Relaxed point defects in InSc3O10Ba6S4Cu4 (Amm2)

Each is one defect in a periodic cell, named by the atoms that it adds and removes. Nearby atoms may have rearranged, and its site needn't be the most stable one. Unless it was free, the lattice is the bulk crystal's, which may come from another functional.

Cu in place of one Ba atom (Ba23Cu17In4O40S16Sc12, charge -1), loosely relaxed in r2SCAN:
112
Lattice="0 -11.7375 0 -11.7375 0 0 -5.8687 2.9344 -13.6536" pbc="T T T"
Ba -11.75 0.008 -13.65
O -14.557 -5.869 -13.648
Ba -14.668 -2.939 -13.626
O -14.788 -0.001 -13.627
O -8.809 0.006 -13.649
Sc -8.811 -5.869 -11.651
In -11.76 -8.789 -11.577
In -5.855 -8.81 -11.585
O -16.252 -7.202 -11.624
Sc -14.681 -5.9 -11.644
In -11.738 -2.947 -11.574
In -5.862 -2.922 -11.566
Sc -14.664 0.032 -11.629
Sc -8.799 0.007 -11.646
O -13.097 1.338 -11.606
O -7.336 -4.445 -11.355
O -7.412 -7.358 -11.345
O -10.314 -7.27 -11.334
O -13.191 -4.494 -11.332
O -16.068 -4.385 -11.342
O -10.228 -4.41 -11.34
O -13.272 -1.486 -11.35
O -7.375 -1.454 -11.348
O -16.151 -1.374 -11.319
O -10.269 -1.419 -11.35
O -7.295 1.404 -11.32
O -10.202 1.492 -11.348
O -13.387 -7.465 -11.123
O -15.975 1.594 -11.124
Cu -14.683 -8.804 -10.545
Ba -8.805 -8.8 -9.591
Ba -5.842 -5.907 -9.645
Ba -14.671 -2.934 -9.585
Ba -8.799 -2.935 -9.61
Ba -11.769 0.037 -9.64
Ba -11.78 -5.916 -9.541
Ba -5.823 0.044 -9.524
S -11.696 -8.792 -8.053
S -8.788 -5.862 -8.089
S -5.875 -2.957 -8.098
S -11.736 -2.92 -8.084
S -14.676 -0.031 -8.054
S -8.814 -0.005 -8.091
S -5.902 -8.813 -8.031
S -14.659 -5.831 -8.047
Cu -3.855 -9.747 -7.382
Cu -13.718 -7.849 -7.387
Cu -4.44 -7.274 -6.896
Cu -13.142 1.431 -6.884
Cu -10.27 -7.296 -6.776
Cu -7.337 -7.292 -6.815
Cu -13.168 -4.424 -6.762
Cu -10.243 -4.375 -6.783
Cu -7.34 -4.413 -6.815
Cu -4.436 -4.398 -6.799
Cu -13.191 -1.464 -6.833
Cu -10.275 -1.46 -6.816
Cu -7.347 -1.497 -6.795
Cu -4.443 -1.46 -6.768
Cu -10.268 1.44 -6.815
Cu -7.337 1.424 -6.777
S -8.803 -2.93 -5.551
S -8.806 -8.804 -5.542
S -5.873 -5.855 -5.507
S -11.655 -5.792 -5.514
S -2.942 -2.935 -5.547
S -5.945 -0.086 -5.514
S -11.728 -0.011 -5.517
S -2.922 -8.795 -5.439
Ba -5.86 -8.822 -4.061
Ba -11.727 -8.785 -4.027
Ba -8.804 -5.856 -3.987
Ba -2.903 -5.867 -4.034
Ba -11.735 -2.948 -4.004
Ba -5.893 -2.921 -3.974
Ba -8.8 -0.015 -3.999
Ba -2.961 0.002 -4.043
O -7.335 -10.267 -2.318
O -4.394 -10.26 -2.309
O -1.464 -10.274 -2.273
O -10.251 -7.345 -2.255
O -7.316 -7.338 -2.3
O -4.389 -7.339 -2.271
O -1.46 -7.336 -2.292
O -10.27 -4.403 -2.263
O -4.389 -4.404 -2.3
O -10.276 -1.48 -2.295
O -1.49 -1.472 -2.315
O -10.263 -10.272 -2.229
O -7.343 -4.394 -2.231
O -1.463 -4.4 -2.239
O -7.356 -1.462 -2.196
O -4.412 -1.467 -2.25
Sc -8.777 -8.799 -1.994
Sc -2.922 -8.805 -2.011
Sc -11.726 -5.878 -1.99
Sc -5.854 -5.869 -1.998
Sc -8.824 -2.942 -1.963
Sc -2.942 -2.934 -1.997
Sc -11.754 -0.016 -2
Sc -5.864 0.018 -1.995
Ba -5.838 -8.769 -0.053
Ba -8.815 0.002 -0.088
O -5.859 -11.611 -0.033
Ba -11.728 -8.815 -0.019
O -2.931 -8.808 -0.004
O -11.728 -5.889 -0.021
O -5.861 -5.866 -0.028
Ba -2.932 -5.869 -0.008
Ba -0.035 -2.967 -0.019
O -0.037 -0.116 -0.039
Ba -2.945 -0.002 -0.002

Cu in place of one Ba atom (Ba23Cu17In4O40S16Sc12, charge -2, atomic moments summing to 0.7 μB), loosely relaxed in r2SCAN:
112
Lattice="0 -11.7375 0 -11.7375 0 0 -5.8687 2.9344 -13.6536" pbc="T T T"
Ba -5.895 -0.018 -13.65
Ba -14.683 -8.801 -13.61
O -14.584 -5.835 -13.648
Ba -14.664 -2.938 -13.623
O -14.761 -0.031 -13.623
Ba -11.754 0.01 -13.634
O -8.824 0.007 -13.641
Sc -8.795 -5.868 -11.658
In -11.758 -8.793 -11.568
In -5.857 -8.803 -11.573
O -16.229 -7.21 -11.6
Sc -14.675 -5.891 -11.643
In -11.732 -2.934 -11.562
In -5.864 -2.935 -11.553
Sc -14.671 0.029 -11.626
Sc -8.813 0.006 -11.636
O -13.119 1.347 -11.576
O -7.382 -1.462 -11.358
O -13.366 -7.446 -11.28
O -10.296 -7.272 -11.334
O -7.401 -7.35 -11.327
O -13.185 -4.476 -11.327
O -7.328 -4.457 -11.326
O -16.072 -4.386 -11.323
O -10.217 -4.404 -11.35
O -13.268 -1.483 -11.335
O -16.155 -1.387 -11.305
O -10.279 -1.406 -11.315
O -7.308 1.405 -11.32
O -10.216 1.485 -11.332
O -15.987 1.585 -11.283
Cu -14.67 -8.801 -10.235
Ba -8.797 -8.807 -9.586
Ba -11.756 -5.885 -9.565
Ba -5.805 -5.941 -9.594
Ba -14.664 -2.946 -9.571
Ba -8.801 -2.933 -9.604
Ba -5.853 0.033 -9.551
Ba -11.807 0.067 -9.584
Cu -3.775 -9.651 -8.078
Cu -13.78 -7.957 -8.079
S -8.791 -5.842 -8.098
S -5.895 -2.953 -8.101
S -11.706 -2.92 -8.096
S -8.815 -0.02 -8.116
S -11.615 -8.783 -8
S -5.971 -8.829 -7.985
S -14.64 -5.768 -7.999
S -14.709 -0.105 -7.997
Cu -13.373 -10.107 -6.799
Cu -4.191 -7.501 -6.848
Cu -10.259 -7.27 -6.777
Cu -7.399 -7.29 -6.785
Cu -13.118 -4.406 -6.792
Cu -10.245 -4.377 -6.778
Cu -7.338 -4.417 -6.807
Cu -4.461 -4.362 -6.778
Cu -13.17 -1.527 -6.79
Cu -7.371 -1.472 -6.78
Cu -4.503 -1.47 -6.779
Cu -10.276 -1.43 -6.797
Cu -10.202 1.412 -6.782
Cu -7.358 1.389 -6.775
S -11.752 0.007 -5.551
S -8.803 -8.805 -5.499
S -5.864 -5.869 -5.537
S -11.633 -5.774 -5.481
S -8.804 -2.926 -5.543
S -2.941 -2.937 -5.518
S -5.981 -0.105 -5.472
S -2.925 -8.795 -5.338
Ba -5.853 -8.831 -4.067
Ba -2.89 -5.871 -4.052
Ba -2.977 0.004 -4.055
Ba -11.738 -8.77 -4.035
Ba -8.792 -5.854 -3.974
Ba -11.739 -2.939 -3.985
Ba -5.89 -2.938 -3.964
Ba -8.813 -0.011 -3.953
O -7.331 -10.264 -2.292
O -4.399 -10.269 -2.276
O -1.463 -10.273 -2.279
O -10.25 -7.337 -2.254
O -7.312 -7.34 -2.288
O -4.388 -7.337 -2.261
O -1.456 -7.323 -2.265
O -10.265 -4.399 -2.261
O -4.383 -4.413 -2.293
O -10.286 -1.483 -2.268
O -4.418 -1.475 -2.251
O -1.497 -1.465 -2.3
O -10.273 -10.264 -2.214
O -7.339 -4.395 -2.227
O -1.461 -4.395 -2.223
O -7.357 -1.471 -2.195
Sc -8.781 -8.8 -1.992
Sc -2.921 -8.806 -2.033
Sc -11.721 -5.872 -1.982
Sc -5.852 -5.873 -1.991
Sc -8.822 -2.938 -1.952
Sc -2.945 -2.933 -1.995
Sc -11.757 -0.008 -1.988
Sc -5.874 0.008 -1.986
O -5.844 -11.654 -0.026
Ba -2.954 -11.732 -0.014
Ba -11.725 -8.811 -0.014
Ba -5.836 -8.788 -0.046
O -2.913 -8.809 -0.009
O -11.718 -5.885 -0.009
O -5.854 -5.862 -0.018
Ba -2.926 -5.879 -0.025
O -0.068 -0.083 -0.03

Cu in place of one Sc atom (Ba24Cu17In4O40S16Sc11, charge -2), relaxed in r2SCAN:
112
Lattice="0 -11.7375 0 -11.7375 0 0 -5.8687 2.9344 -13.6536" pbc="T T T"
O -14.668 -5.868 -13.646
O -8.803 0.006 -13.64
Ba -8.801 -8.646 -13.52
Ba -11.579 -5.869 -13.526
Ba -6.02 -5.871 -13.519
Ba -8.802 -3.093 -13.524
Sc -14.671 -5.869 -11.656
Sc -14.671 0.002 -11.669
Sc -8.804 0 -11.65
In -11.758 -8.824 -11.594
In -5.844 -8.827 -11.589
Cu -8.805 -5.869 -11.593
In -11.763 -2.91 -11.592
In -5.845 -2.912 -11.592
O -7.32 -7.353 -11.445
O -10.284 -7.349 -11.443
O -10.288 -4.385 -11.449
O -7.322 -4.387 -11.442
O -16.101 -7.313 -11.331
O -13.242 -7.312 -11.331
O -16.102 -4.427 -11.329
O -13.244 -4.423 -11.329
O -16.106 -1.431 -11.324
O -13.24 -1.432 -11.315
O -10.251 -1.428 -11.328
O -7.361 -1.431 -11.326
O -16.104 1.432 -11.314
O -13.238 1.435 -11.323
O -10.247 1.43 -11.324
O -7.358 1.428 -11.325
Ba -8.804 -8.686 -9.692
Ba -11.623 -5.867 -9.695
Ba -5.987 -5.871 -9.692
Ba -8.808 -3.052 -9.691
Ba -14.672 -8.785 -9.604
Ba -14.674 -2.949 -9.603
Ba -11.723 0.001 -9.602
Ba -5.885 0 -9.601
S -11.741 -8.79 -8.072
S -5.87 -8.793 -8.068
S -14.672 -5.873 -8.099
S -11.738 -2.944 -8.062
S -5.87 -2.941 -8.066
S -14.672 0.008 -8.078
S -8.803 0.006 -8.085
S -8.804 -5.869 -7.924
Cu -4.404 -10.259 -6.805
Cu -13.209 -10.246 -6.793
Cu -10.255 -10.246 -6.836
Cu -7.358 -10.241 -6.809
Cu -10.303 -7.358 -6.785
Cu -7.318 -7.369 -6.791
Cu -13.204 -7.304 -6.815
Cu -4.406 -7.3 -6.799
Cu -13.199 -4.452 -6.809
Cu -4.412 -4.453 -6.832
Cu -10.302 -4.392 -6.79
Cu -7.316 -4.382 -6.784
Cu -13.214 -1.462 -6.815
Cu -10.249 -1.476 -6.823
Cu -7.371 -1.485 -6.838
Cu -4.4 -1.449 -6.801
S -2.938 -2.941 -5.572
S -11.74 0.003 -5.567
S -5.876 0 -5.562
S -8.811 -8.817 -5.519
S -2.94 -8.797 -5.546
S -11.752 -5.874 -5.508
S -5.863 -5.87 -5.514
S -8.807 -2.922 -5.518
Ba -11.724 -8.809 -3.974
Ba -5.879 -8.809 -3.976
Ba -8.804 -5.874 -4.017
Ba -2.933 -5.854 -3.971
Ba -11.745 -2.932 -4.012
Ba -5.861 -2.931 -4.014
Ba -8.803 0 -4.012
Ba -2.933 -0.017 -3.985
O -10.25 -10.288 -2.3
O -7.352 -10.286 -2.301
O -4.408 -10.286 -2.323
O -1.456 -10.287 -2.32
O -10.25 -7.325 -2.301
O -7.354 -7.326 -2.304
O -4.411 -7.328 -2.309
O -1.455 -7.329 -2.315
O -10.263 -4.396 -2.304
O -7.341 -4.396 -2.308
O -4.414 -4.381 -2.301
O -1.454 -4.38 -2.299
O -10.264 -1.477 -2.305
O -7.338 -1.476 -2.304
O -4.411 -1.487 -2.31
O -1.456 -1.488 -2.308
Sc -8.803 -8.805 -1.972
Sc -2.931 -8.807 -2.03
Sc -11.74 -5.874 -2.002
Sc -5.865 -5.873 -2.002
Sc -8.801 -2.937 -2.002
Sc -2.935 -2.936 -1.963
Sc -11.739 -0.002 -1.996
Sc -5.862 0.001 -2.001
O -2.931 -8.808 -0.11
Ba -8.802 -11.707 -0.039
Ba -8.806 -5.899 -0.034
O -11.696 -5.828 -0.046
O -5.918 -5.824 -0.046
O -8.801 -2.933 -0.008
Ba -5.84 -2.938 -0.037
Ba -0.026 -2.942 -0.034
O -11.694 -0.054 -0.042
O -5.908 -0.048 -0.046

Cu in place of one Sc atom (Ba24Cu17In4O40S16Sc11, charge -1, atomic moments summing to 1 μB), loosely relaxed in r2SCAN:
112
Lattice="0 -11.7375 0 -11.7375 0 0 -5.8687 2.9344 -13.6536" pbc="T T T"
Ba -8.797 -8.675 -13.572
O -14.672 -5.869 -13.627
Ba -11.61 -5.865 -13.575
Ba -5.999 -5.87 -13.573
Ba -8.801 -3.071 -13.577
O -8.805 0.002 -13.622
Sc -14.672 0.001 -11.665
In -11.74 -8.806 -11.59
In -5.866 -8.807 -11.588
Sc -14.671 -5.867 -11.645
Cu -8.802 -5.867 -11.577
In -11.743 -2.93 -11.593
In -5.866 -2.932 -11.59
Sc -8.804 0.001 -11.641
O -10.225 -7.29 -11.438
O -7.38 -7.292 -11.437
O -10.228 -4.444 -11.441
O -7.38 -4.446 -11.437
O -16.126 -7.308 -11.326
O -13.218 -7.309 -11.326
O -16.127 -4.429 -11.323
O -13.219 -4.427 -11.32
O -10.246 -1.453 -11.324
O -7.363 -1.454 -11.323
O -16.116 -1.441 -11.343
O -13.231 -1.442 -11.337
O -16.115 1.441 -11.338
O -13.23 1.443 -11.342
O -10.244 1.454 -11.319
O -7.363 1.453 -11.318
Ba -14.673 -8.807 -9.608
Ba -8.806 -8.717 -9.645
Ba -11.654 -5.871 -9.649
Ba -5.956 -5.869 -9.645
Ba -8.803 -3.019 -9.648
Ba -14.676 -2.928 -9.605
Ba -11.745 0.002 -9.605
Ba -5.864 -0.001 -9.604
S -11.737 -8.789 -8.091
S -5.872 -8.793 -8.089
S -14.673 -5.872 -8.112
S -11.734 -2.946 -8.088
S -5.872 -2.94 -8.088
S -14.671 0.007 -8.093
S -8.803 0.001 -8.101
S -8.803 -5.865 -7.959
Cu -10.257 -10.25 -6.832
Cu -4.402 -10.264 -6.803
Cu -13.209 -10.25 -6.792
Cu -7.356 -10.247 -6.808
Cu -10.301 -7.361 -6.783
Cu -7.315 -7.373 -6.792
Cu -13.203 -7.306 -6.813
Cu -4.407 -7.304 -6.796
Cu -13.199 -4.447 -6.807
Cu -10.305 -4.38 -6.789
Cu -7.312 -4.367 -6.783
Cu -4.415 -4.445 -6.826
Cu -13.212 -1.461 -6.814
Cu -10.25 -1.483 -6.818
Cu -7.367 -1.488 -6.831
Cu -4.396 -1.447 -6.798
S -2.939 -8.798 -5.56
S -2.937 -2.939 -5.585
S -11.738 0.001 -5.577
S -5.877 -0.002 -5.572
S -8.81 -8.82 -5.533
S -11.75 -5.872 -5.522
S -5.866 -5.869 -5.529
S -8.806 -2.921 -5.523
Ba -11.723 -8.81 -3.983
Ba -5.88 -8.809 -3.984
Ba -8.802 -5.872 -4.011
Ba -2.935 -5.852 -3.982
Ba -11.744 -2.931 -4.002
Ba -5.861 -2.931 -4.004
Ba -8.803 -0.001 -4.004
Ba -2.934 -0.02 -3.993
O -10.254 -10.285 -2.29
O -7.35 -10.283 -2.292
O -4.407 -10.285 -2.33
O -1.457 -10.286 -2.331
O -10.252 -7.328 -2.292
O -7.353 -7.33 -2.297
O -4.41 -7.33 -2.319
O -1.456 -7.33 -2.326
O -10.266 -4.399 -2.284
O -7.339 -4.398 -2.288
O -4.411 -4.384 -2.29
O -1.458 -4.383 -2.289
O -10.267 -1.473 -2.284
O -7.336 -1.473 -2.286
O -4.409 -1.485 -2.299
O -1.46 -1.487 -2.3
Sc -8.803 -8.805 -1.958
Sc -2.931 -8.807 -2.041
Sc -11.744 -5.878 -1.997
Sc -5.863 -5.878 -1.999
Sc -8.801 -2.937 -1.999
Sc -2.935 -2.935 -1.951
Sc -11.745 0.002 -1.991
Sc -5.86 0.004 -1.994
O -2.933 -8.81 -0.117
Ba -8.799 -11.719 -0.037
O -11.723 -5.858 -0.034
Ba -8.798 -5.89 -0.038
O -5.884 -5.855 -0.037
O -8.803 -2.935 -0.005
Ba -5.853 -2.938 -0.034
Ba -0.018 -2.937 -0.034
O -11.724 -0.019 -0.031
O -5.875 -0.015 -0.034

Cu in place of one In atom (Ba24Cu17In3O40S16Sc12, charge -2), loosely relaxed in r2SCAN:
112
Lattice="0 -11.7375 0 -11.7375 0 0 -5.8687 2.9344 -13.6536" pbc="T T T"
Ba -14.813 -8.799 -13.536
Ba -8.661 -8.802 -13.536
Ba -5.863 -6.016 -13.541
Ba -5.865 0.142 -13.53
Cu -5.873 -8.801 -11.66
Sc -14.653 -5.853 -11.675
Sc -8.816 -5.853 -11.674
Sc -14.66 -0.01 -11.665
Sc -8.82 -0.019 -11.666
In -11.734 -8.802 -11.579
In -11.738 -2.934 -11.584
In -5.865 -2.934 -11.572
O -16.07 -7.267 -11.456
O -7.4 -7.272 -11.449
O -16.078 1.408 -11.442
O -7.406 1.397 -11.448
O -13.218 -7.307 -11.336
O -10.251 -7.306 -11.334
O -16.107 -4.417 -11.334
O -13.216 -4.412 -11.312
O -10.256 -4.414 -11.315
O -7.362 -4.419 -11.335
O -13.219 -1.452 -11.317
O -10.261 -1.457 -11.313
O -7.364 -1.454 -11.328
O -16.113 -1.445 -11.325
O -13.223 1.444 -11.335
O -10.255 1.437 -11.337
Ba -14.815 -8.797 -9.707
Ba -8.665 -8.805 -9.71
Ba -5.865 -6.012 -9.713
Ba -5.873 0.145 -9.705
Ba -11.739 -5.88 -9.605
Ba -14.684 -2.933 -9.602
Ba -8.795 -2.933 -9.601
Ba -11.739 0.012 -9.607
S -11.741 -8.806 -8.105
S -14.681 -5.879 -8.074
S -8.799 -5.88 -8.074
S -11.737 -2.926 -8.07
S -5.873 -2.931 -8.101
S -14.677 0.017 -8.074
S -8.802 0.017 -8.08
S -5.871 -8.802 -7.867
Cu -4.467 -4.447 -6.852
Cu -13.224 -10.222 -6.801
Cu -10.254 -10.221 -6.825
Cu -13.238 -7.395 -6.837
Cu -10.249 -7.398 -6.818
Cu -7.395 -7.296 -6.786
Cu -4.354 -7.295 -6.773
Cu -13.21 -4.394 -6.801
Cu -10.273 -4.403 -6.811
Cu -7.288 -4.443 -6.831
Cu -13.209 -1.448 -6.803
Cu -10.269 -1.44 -6.791
Cu -7.294 -1.42 -6.843
Cu -4.457 -1.423 -6.825
Cu -7.391 1.42 -6.77
Cu -4.355 1.416 -6.78
S -11.742 -5.879 -5.582
S -8.793 -2.93 -5.58
S -2.952 -2.933 -5.582
S -11.739 0.01 -5.55
S -8.825 -8.808 -5.486
S -2.913 -8.805 -5.484
S -5.871 -5.854 -5.49
S -5.873 -0.017 -5.492
Ba -11.732 -8.788 -3.974
Ba -5.868 -8.807 -4.02
Ba -8.813 -5.862 -4.003
Ba -2.918 -5.86 -4.004
Ba -11.738 -2.948 -3.991
Ba -5.867 -2.931 -4.007
Ba -8.795 -0.008 -3.974
Ba -2.936 -0.013 -3.976
O -10.257 -10.262 -2.293
O -7.322 -10.256 -2.303
O -4.408 -10.258 -2.305
O -1.473 -10.263 -2.296
O -10.253 -7.319 -2.292
O -7.331 -7.333 -2.301
O -4.398 -7.335 -2.298
O -1.477 -7.322 -2.294
O -10.256 -4.411 -2.309
O -7.335 -4.402 -2.287
O -4.397 -4.403 -2.294
O -1.476 -4.41 -2.308
O -10.26 -1.483 -2.31
O -7.325 -1.487 -2.296
O -4.408 -1.485 -2.296
O -1.473 -1.483 -2.306
Sc -8.8 -8.804 -2.004
Sc -2.929 -8.807 -2.003
Sc -11.736 -5.866 -1.962
Sc -5.864 -5.871 -2.003
Sc -8.806 -2.934 -1.989
Sc -2.929 -2.935 -1.992
Sc -11.733 -0.004 -2.015
Sc -5.867 0 -1.977
O -11.737 -0.008 -0.093
O -8.755 -8.761 -0.018
Ba -5.861 -8.829 -0.032
O -2.97 -8.766 -0.017
O -11.736 -5.859 -0.014
Ba -8.823 -5.868 -0.015
O -5.867 -5.872 -0.037
Ba -2.912 -5.874 -0.018
O -8.77 -2.97 -0.008
O -2.967 -2.978 -0.01
Ba -5.867 -2.91 -0.021
O -5.868 0.001 -0.023

Cu in place of one In atom (Ba24Cu17In3O40S16Sc12, charge -1, atomic moments summing to 1 μB), loosely relaxed in r2SCAN:
112
Lattice="0 -11.7375 0 -11.7375 0 0 -5.8687 2.9344 -13.6536" pbc="T T T"
O -14.659 -5.86 -13.652
Ba -14.791 -8.803 -13.582
Ba -8.68 -8.799 -13.581
Ba -5.868 -5.997 -13.587
O -14.665 -0.009 -13.641
O -8.804 -0.009 -13.646
Ba -5.864 0.123 -13.575
Sc -14.682 -5.88 -11.663
Sc -8.791 -5.878 -11.666
Sc -14.682 0.012 -11.653
Sc -8.79 0.01 -11.658
In -11.734 -8.802 -11.574
Cu -5.871 -8.806 -11.575
In -11.737 -2.935 -11.594
In -5.866 -2.934 -11.567
O -16.162 -7.361 -11.455
O -7.313 -7.359 -11.453
O -13.233 -4.429 -11.357
O -10.241 -4.427 -11.356
O -13.231 -1.44 -11.355
O -10.242 -1.439 -11.358
O -16.162 1.492 -11.446
O -7.314 1.489 -11.448
O -13.24 -7.316 -11.323
O -10.232 -7.312 -11.323
O -16.117 -4.439 -11.324
O -7.356 -4.437 -11.324
O -16.118 -1.429 -11.315
O -7.354 -1.431 -11.317
O -13.241 1.449 -11.322
O -10.231 1.448 -11.325
Ba -14.769 -8.8 -9.66
Ba -8.708 -8.803 -9.663
Ba -5.867 -5.967 -9.666
Ba -5.869 0.099 -9.658
Ba -11.738 -5.87 -9.613
Ba -14.676 -2.935 -9.609
Ba -8.801 -2.933 -9.61
Ba -11.736 0.006 -9.614
S -11.741 -8.805 -8.116
S -14.682 -5.877 -8.096
S -8.796 -5.881 -8.097
S -11.736 -2.929 -8.113
S -5.873 -2.935 -8.112
S -14.678 0.014 -8.095
S -8.8 0.017 -8.103
S -5.87 -8.8 -7.918
Cu -13.225 -10.231 -6.803
Cu -10.256 -10.233 -6.824
Cu -13.234 -7.379 -6.837
Cu -10.253 -7.384 -6.819
Cu -7.387 -7.296 -6.781
Cu -4.365 -7.294 -6.774
Cu -13.2 -4.38 -6.799
Cu -10.276 -4.39 -6.813
Cu -7.299 -4.441 -6.823
Cu -4.456 -4.441 -6.841
Cu -13.203 -1.464 -6.81
Cu -10.275 -1.454 -6.796
Cu -7.307 -1.431 -6.841
Cu -4.447 -1.434 -6.82
Cu -7.386 1.423 -6.773
Cu -4.363 1.419 -6.78
S -11.74 -5.872 -5.592
S -8.795 -2.931 -5.586
S -2.948 -2.934 -5.587
S -11.74 0.003 -5.57
S -8.821 -8.805 -5.508
S -2.92 -8.8 -5.508
S -5.871 -5.855 -5.499
S -5.875 -0.016 -5.514
Ba -11.734 -8.787 -3.981
Ba -5.869 -8.805 -4.008
Ba -8.811 -5.862 -3.994
Ba -2.923 -5.858 -3.996
Ba -11.737 -2.949 -3.989
Ba -5.866 -2.933 -3.998
Ba -8.794 -0.008 -3.979
Ba -2.939 -0.011 -3.981
O -10.258 -10.262 -2.304
O -7.326 -10.259 -2.292
O -4.407 -10.26 -2.294
O -1.474 -10.262 -2.305
O -10.258 -7.323 -2.284
O -7.335 -7.337 -2.283
O -4.397 -7.336 -2.284
O -1.476 -7.325 -2.289
O -10.259 -4.409 -2.296
O -7.338 -4.399 -2.276
O -4.395 -4.399 -2.278
O -1.475 -4.407 -2.297
O -10.259 -1.482 -2.312
O -7.328 -1.484 -2.289
O -4.406 -1.482 -2.288
O -1.473 -1.482 -2.312
Sc -8.804 -8.807 -1.993
Sc -2.928 -8.808 -1.995
Sc -11.737 -5.867 -1.952
Sc -5.866 -5.87 -2.001
Sc -8.807 -2.932 -1.976
Sc -2.927 -2.931 -1.982
Sc -11.734 -0.003 -2.017
Sc -5.868 -0.001 -1.965
O -11.736 -0.007 -0.095
Ba -5.864 -8.816 -0.029
O -2.942 -8.792 0
O -11.736 -5.862 -0.002
Ba -8.809 -5.87 -0.014
O -5.867 -5.871 -0.039
Ba -2.923 -5.872 -0.016
Ba -5.865 -2.922 -0.018
O -5.867 0 -0.01

Sc in place of one O atom (Ba24Cu16In4O39S16Sc13, charge +1), relaxed in r2SCAN:
112
Lattice="0 -11.7375 0 -11.7375 0 0 -5.8687 2.9344 -13.6536" pbc="T T T"
Ba -17.552 -0.12 -13.644
O -6.107 -8.083 -13.383
O -7.191 -4.883 -12.165
O -15.949 1.451 -12.116
Sc -6.173 -6.668 -11.809
Sc -8.991 -5.881 -11.78
Sc -14.534 -5.798 -11.789
Sc -14.567 0.008 -11.786
In -11.762 -8.836 -11.674
In -5.637 -3.178 -11.681
In -11.72 -2.924 -11.65
Sc -8.814 -0.192 -11.737
O -13.308 -7.3 -11.459
O -7.35 1.139 -11.532
O -10.231 1.37 -11.515
O -7.349 -1.751 -11.428
In -5.775 -9.246 -11.3
O -10.313 -7.378 -11.349
O -10.224 -4.411 -11.297
O -13.285 -4.337 -11.311
O -13.146 -1.421 -11.335
O -16.04 -1.281 -11.335
O -10.225 -1.532 -11.191
O -13.238 1.513 -11.215
O -16.163 -6.525 -10.936
O -7.654 -6.905 -10.604
Ba -8.799 -8.926 -9.689
Ba -14.741 -8.665 -9.624
Ba -11.746 -5.867 -9.601
Ba -8.747 -2.993 -9.59
Ba -14.664 -2.812 -9.614
Ba -5.912 -0.259 -9.623
Ba -11.721 0.023 -9.62
Ba -5.898 -5.811 -8.819
S -11.727 -8.786 -8.06
S -11.743 -2.887 -8.103
S -8.79 -0.041 -8.088
S -14.713 0.087 -8.112
S -14.569 -5.785 -7.948
S -8.871 -5.779 -7.76
S -5.839 -2.841 -7.823
S -5.897 -8.756 -7.673
Cu -7.806 -7.655 -6.889
Cu -4.567 1.229 -6.868
Cu -13.292 -10.254 -6.842
Cu -10.183 -10.253 -6.823
Cu -13.164 -7.308 -6.789
Cu -10.423 -7.317 -6.835
Cu -10.273 -1.482 -6.815
Cu -13.199 -1.398 -6.822
Cu -4.264 -1.403 -6.753
Cu -7.392 1.316 -6.778
Cu -4.196 -7.349 -6.675
Cu -13.118 -4.296 -6.747
Cu -10.422 -4.25 -6.73
Cu -4.134 -4.2 -6.654
Cu -7.407 -1.405 -6.716
Cu -7.454 -4.159 -6.628
S -5.73 -5.7 -5.555
S -11.725 0.051 -5.642
S -2.85 -8.8 -5.473
S -8.871 -8.91 -5.357
S -11.731 -5.794 -5.414
S -8.873 -2.814 -5.396
S -2.801 -2.794 -5.426
S -5.887 -0.024 -5.38
Ba -11.747 -8.808 -4.159
Ba -5.847 -8.756 -4.165
Ba -8.73 -5.817 -4.142
Ba -2.893 -5.828 -4.043
Ba -5.809 -2.896 -4.035
Ba -8.871 0.02 -3.964
Ba -2.861 0.027 -3.995
Ba -11.708 -2.726 -3.93
O -10.213 -7.256 -2.487
O -4.41 -10.255 -2.449
O -1.422 -10.208 -2.362
O -7.295 -7.303 -2.354
O -4.386 -7.337 -2.364
O -7.281 -4.384 -2.376
O -10.196 -4.31 -2.424
O -1.41 -4.305 -2.394
O -10.277 -10.224 -2.267
O -7.317 -10.218 -2.329
O -1.47 -7.264 -2.325
O -4.349 -4.375 -2.338
O -7.322 -1.422 -2.344
Sc -8.745 -8.755 -2.151
Sc -11.668 -5.709 -2.213
O -4.354 -1.448 -2.237
Sc -2.976 -8.82 -2.099
Sc -5.798 -5.84 -2.083
Sc -8.737 -2.896 -2.062
Sc -5.852 0.019 -2.114
Sc -2.896 -2.934 -2.016
O -10.28 -1.361 -2.013
O -1.441 -1.355 -2.029
Sc -11.766 0.136 -1.731
Ba -11.647 -8.453 -0.716
Ba -5.882 -8.808 -0.261
Ba -8.707 -5.783 -0.251
O -11.579 -5.735 -0.224
O -5.892 -11.705 -0.125
O -3.189 -9.012 -0.13
O -8.841 -8.689 -0.113
O -5.811 -5.878 -0.096
Ba -2.79 -5.935 -0.096
O -2.969 -3.152 -0.055
O -8.524 -3.084 -0.116
Ba -5.796 -2.952 -0.132
Ba -3.033 -0.101 -0.056
Ba -8.719 0.015 -0.149
